Relaxed structures: ZrIn6

One point defect at a time was put into ZrIn6: In-on-Zr antisite; He interstitial. The perfect cell has 28 atoms. Its lattice was held, and the atoms relaxed.

A neutral In-on-Zr antisite in ZrIn6 (Fm-3m), 28-atom cell, relaxed in r2SCAN (our DFT code):
{"group": "Pm-3m", "cell": {"a": 8.905}, "sites": [["In", "1a", 0, 0, 0], ["In", "12i", 0, 0.2511, 0.2511], ["In", "12j", 0.2509, 0.2509, 0.5], ["Zr", "3c", 0, 0.5, 0.5]]}

A neutral In-on-Zr antisite in ZrIn6 (Fm-3m), 28-atom cell, relaxed in PBEsol (our DFT code):
{"group": "Pm-3m", "cell": {"a": 8.833}, "sites": [["In", "1a", 0, 0, 0], ["In", "12i", 0, 0.2514, 0.2514], ["In", "12j", 0.2512, 0.2512, 0.5], ["Zr", "3c", 0, 0.5, 0.5]]}

A neutral In-on-Zr antisite in ZrIn6 (Fm-3m), 28-atom cell, relaxed in LDA (CP2K):
{"group": "Pm-3m", "cell": {"a": 8.751}, "sites": [["In", "1a", 0, 0, 0], ["In", "12i", 0, 0.2514, 0.2514], ["In", "12j", 0.2513, 0.2513, 0.5], ["Zr", "3c", 0, 0.5, 0.5]]}

A neutral He interstitial in ZrIn6 (Fm-3m), 28-atom cell, relaxed in r2SCAN (our DFT code):
{"group": "Pm-3m", "cell": {"a": 8.905}, "sites": [["He", "1b", 0.5, 0.5, 0.5], ["In", "12i", 0, 0.2496, 0.2496], ["In", "12j", 0.2479, 0.2479, 0.5], ["Zr", "1a", 0, 0, 0], ["Zr", "3c", 0, 0.5, 0.5]]}

A neutral He interstitial in ZrIn6 (Fm-3m), 28-atom cell, relaxed in PBEsol (our DFT code):
{"group": "Pm-3m", "cell": {"a": 8.833}, "sites": [["He", "1b", 0.5, 0.5, 0.5], ["In", "12i", 0, 0.2496, 0.2496], ["In", "12j", 0.2481, 0.2481, 0.5], ["Zr", "1a", 0, 0, 0], ["Zr", "3c", 0, 0.5, 0.5]]}
